Relaxed structures from a DFT study of atomic H adsorbed on Ir(111)

They can include metastable forms and reference structures, such as a clean host or a free molecule. Learned potentials proposed many of the starting structures, and made any amorphous part.

A slab (HIr96), relaxed in rev-vdW-DF2 with the first 64 atoms held:
97
Lattice="10.9144 0 0 -5.4572 9.4522 0 0 0 25" pbc="T T F"
Ir 1.364 0.788 6
Ir 4.093 0.788 6
Ir 6.822 0.788 6
Ir 9.55 0.788 6
Ir 0 3.151 6
Ir 2.729 3.151 6
Ir 5.457 3.151 6
Ir 8.186 3.151 6
Ir -1.364 5.514 6
Ir 1.364 5.514 6
Ir 4.093 5.514 6
Ir 6.822 5.514 6
Ir -2.729 7.877 6
Ir 0 7.877 6
Ir 2.729 7.877 6
Ir 5.457 7.877 6
Ir 0 0 8.228
Ir 2.729 0 8.228
Ir 5.457 0 8.228
Ir 8.186 0 8.228
Ir -1.364 2.363 8.228
Ir 1.364 2.363 8.228
Ir 4.093 2.363 8.228
Ir 6.822 2.363 8.228
Ir -2.729 4.726 8.228
Ir 0 4.726 8.228
Ir 2.729 4.726 8.228
Ir 5.457 4.726 8.228
Ir -4.093 7.089 8.228
Ir -1.364 7.089 8.228
Ir 1.364 7.089 8.228
Ir 4.093 7.089 8.228
Ir 0 1.575 10.456
Ir 2.729 1.575 10.456
Ir 5.457 1.575 10.456
Ir 8.186 1.575 10.456
Ir -1.364 3.938 10.456
Ir 1.364 3.938 10.456
Ir 4.093 3.938 10.456
Ir 6.822 3.938 10.456
Ir -2.729 6.301 10.456
Ir 0 6.301 10.456
Ir 2.729 6.301 10.456
Ir 5.457 6.301 10.456
Ir -4.093 8.665 10.456
Ir -1.364 8.665 10.456
Ir 1.364 8.665 10.456
Ir 4.093 8.665 10.456
Ir 1.364 0.788 12.684
Ir 4.093 0.788 12.684
Ir 6.822 0.788 12.684
Ir 9.55 0.788 12.684
Ir 0 3.151 12.684
Ir 2.729 3.151 12.684
Ir 5.457 3.151 12.684
Ir 8.186 3.151 12.684
Ir -1.364 5.514 12.684
Ir 1.364 5.514 12.684
Ir 4.093 5.514 12.684
Ir 6.822 5.514 12.684
Ir -2.729 7.877 12.684
Ir 0 7.877 12.684
Ir 2.729 7.877 12.684
Ir 5.457 7.877 12.684
Ir -1.36 2.361 14.901
Ir 1.369 2.36 14.899
Ir 4.099 2.363 14.901
Ir 6.826 2.367 14.904
Ir -2.725 4.724 14.908
Ir 0.004 4.723 14.901
Ir 2.735 4.723 14.901
Ir 5.465 4.725 14.907
Ir -4.088 7.083 14.907
Ir -1.365 7.083 14.904
Ir 1.369 7.087 14.899
Ir 4.101 7.084 14.903
Ir -5.451 9.448 14.901
Ir -2.725 9.447 14.901
Ir 0.005 9.449 14.9
Ir 2.733 9.449 14.899
Ir 0.014 1.567 17.082
Ir 2.743 1.567 17.082
Ir 5.468 1.565 17.082
Ir 8.202 1.564 17.081
Ir -1.334 3.921 17.085
Ir 1.379 3.931 17.082
Ir 4.091 3.921 17.084
Ir 6.837 3.894 17.108
Ir -2.682 6.31 17.108
Ir 0.018 6.294 17.081
Ir 2.736 6.294 17.082
Ir 5.437 6.313 17.109
Ir -4.079 8.675 17.084
Ir -1.349 8.66 17.082
Ir 1.377 8.657 17.082
Ir 4.104 8.662 17.082
H 6.812 5.52 18.121

A slab (HIr96), relaxed in rev-vdW-DF2 with the first 64 atoms held:
97
Lattice="10.9144 0 0 -5.4572 9.4522 0 0 0 25" pbc="T T F"
Ir 1.364 0.788 6
Ir 4.093 0.788 6
Ir 6.822 0.788 6
Ir 9.55 0.788 6
Ir 0 3.151 6
Ir 2.729 3.151 6
Ir 5.457 3.151 6
Ir 8.186 3.151 6
Ir -1.364 5.514 6
Ir 1.364 5.514 6
Ir 4.093 5.514 6
Ir 6.822 5.514 6
Ir -2.729 7.877 6
Ir 0 7.877 6
Ir 2.729 7.877 6
Ir 5.457 7.877 6
Ir 0 0 8.228
Ir 2.729 0 8.228
Ir 5.457 0 8.228
Ir 8.186 0 8.228
Ir -1.364 2.363 8.228
Ir 1.364 2.363 8.228
Ir 4.093 2.363 8.228
Ir 6.822 2.363 8.228
Ir -2.729 4.726 8.228
Ir 0 4.726 8.228
Ir 2.729 4.726 8.228
Ir 5.457 4.726 8.228
Ir -4.093 7.089 8.228
Ir -1.364 7.089 8.228
Ir 1.364 7.089 8.228
Ir 4.093 7.089 8.228
Ir 0 1.575 10.456
Ir 2.729 1.575 10.456
Ir 5.457 1.575 10.456
Ir 8.186 1.575 10.456
Ir -1.364 3.938 10.456
Ir 1.364 3.938 10.456
Ir 4.093 3.938 10.456
Ir 6.822 3.938 10.456
Ir -2.729 6.301 10.456
Ir 0 6.301 10.456
Ir 2.729 6.301 10.456
Ir 5.457 6.301 10.456
Ir -4.093 8.665 10.456
Ir -1.364 8.665 10.456
Ir 1.364 8.665 10.456
Ir 4.093 8.665 10.456
Ir 1.364 0.788 12.684
Ir 4.093 0.788 12.684
Ir 6.822 0.788 12.684
Ir 9.55 0.788 12.684
Ir 0 3.151 12.684
Ir 2.729 3.151 12.684
Ir 5.457 3.151 12.684
Ir 8.186 3.151 12.684
Ir -1.364 5.514 12.684
Ir 1.364 5.514 12.684
Ir 4.093 5.514 12.684
Ir 6.822 5.514 12.684
Ir -2.729 7.877 12.684
Ir 0 7.877 12.684
Ir 2.729 7.877 12.684
Ir 5.457 7.877 12.684
Ir -1.361 2.356 14.9
Ir 1.364 2.354 14.905
Ir 4.096 2.361 14.9
Ir 6.828 2.356 14.907
Ir -2.725 4.724 14.901
Ir 0.004 4.724 14.9
Ir 2.736 4.731 14.905
Ir 5.459 4.73 14.906
Ir -4.094 7.09 14.9
Ir -1.361 7.088 14.901
Ir 1.372 7.09 14.9
Ir 4.097 7.097 14.91
Ir -2.731 9.448 14.906
Ir 0.009 9.45 14.907
Ir 2.739 9.446 14.911
Ir 5.453 9.444 14.91
Ir 0.014 1.58 17.081
Ir 2.74 1.57 17.083
Ir 5.465 1.571 17.084
Ir 8.192 1.58 17.082
Ir -1.353 3.934 17.082
Ir 1.375 3.932 17.084
Ir 4.103 3.931 17.083
Ir 6.833 3.932 17.083
Ir -2.718 6.295 17.083
Ir 0.009 6.294 17.082
Ir 2.732 6.287 17.081
Ir 5.475 6.285 17.082
Ir -4.07 8.657 17.082
Ir -1.353 8.658 17.083
Ir 1.364 8.657 17.082
Ir 4.103 8.659 17.171
H 4.123 8.647 18.771

A slab (HIr96), relaxed in rev-vdW-DF2 with the first 64 atoms held:
97
Lattice="10.9144 0 0 -5.4572 9.4522 0 0 0 25" pbc="T T F"
Ir 1.364 0.788 6
Ir 4.093 0.788 6
Ir 6.822 0.788 6
Ir 9.55 0.788 6
Ir 0 3.151 6
Ir 2.729 3.151 6
Ir 5.457 3.151 6
Ir 8.186 3.151 6
Ir -1.364 5.514 6
Ir 1.364 5.514 6
Ir 4.093 5.514 6
Ir 6.822 5.514 6
Ir -2.729 7.877 6
Ir 0 7.877 6
Ir 2.729 7.877 6
Ir 5.457 7.877 6
Ir 0 0 8.228
Ir 2.729 0 8.228
Ir 5.457 0 8.228
Ir 8.186 0 8.228
Ir -1.364 2.363 8.228
Ir 1.364 2.363 8.228
Ir 4.093 2.363 8.228
Ir 6.822 2.363 8.228
Ir -2.729 4.726 8.228
Ir 0 4.726 8.228
Ir 2.729 4.726 8.228
Ir 5.457 4.726 8.228
Ir -4.093 7.089 8.228
Ir -1.364 7.089 8.228
Ir 1.364 7.089 8.228
Ir 4.093 7.089 8.228
Ir 0 1.575 10.456
Ir 2.729 1.575 10.456
Ir 5.457 1.575 10.456
Ir 8.186 1.575 10.456
Ir -1.364 3.938 10.456
Ir 1.364 3.938 10.456
Ir 4.093 3.938 10.456
Ir 6.822 3.938 10.456
Ir -2.729 6.301 10.456
Ir 0 6.301 10.456
Ir 2.729 6.301 10.456
Ir 5.457 6.301 10.456
Ir -4.093 8.665 10.456
Ir -1.364 8.665 10.456
Ir 1.364 8.665 10.456
Ir 4.093 8.665 10.456
Ir 1.364 0.788 12.684
Ir 4.093 0.788 12.684
Ir 6.822 0.788 12.684
Ir 9.55 0.788 12.684
Ir 0 3.151 12.684
Ir 2.729 3.151 12.684
Ir 5.457 3.151 12.684
Ir 8.186 3.151 12.684
Ir -1.364 5.514 12.684
Ir 1.364 5.514 12.684
Ir 4.093 5.514 12.684
Ir 6.822 5.514 12.684
Ir -2.729 7.877 12.684
Ir 0 7.877 12.684
Ir 2.729 7.877 12.684
Ir 5.457 7.877 12.684
Ir -1.362 2.366 14.902
Ir 1.37 2.36 14.899
Ir 4.098 2.36 14.899
Ir 6.83 2.365 14.905
Ir -2.725 4.724 14.907
Ir -0.001 4.723 14.902
Ir 2.733 4.723 14.901
Ir 5.466 4.723 14.902
Ir -4.086 7.083 14.902
Ir -1.362 7.081 14.905
Ir 1.367 7.086 14.899
Ir 4.097 7.087 14.9
Ir -2.724 9.449 14.899
Ir -5.453 9.45 14.901
Ir 0.003 9.45 14.901
Ir 2.733 9.451 14.899
Ir 0.015 1.565 17.082
Ir 2.743 1.567 17.081
Ir 5.468 1.566 17.082
Ir 8.2 1.55 17.079
Ir -1.316 3.911 17.119
Ir 1.381 3.931 17.082
Ir 4.104 3.929 17.081
Ir 6.802 3.916 17.116
Ir -2.719 6.33 17.116
Ir 0.029 6.302 17.079
Ir 2.74 6.295 17.082
Ir 5.452 6.304 17.08
Ir -4.079 8.659 17.081
Ir -1.351 8.659 17.082
Ir 1.377 8.657 17.082
Ir 4.104 8.658 17.082
H -2.705 4.711 18.112
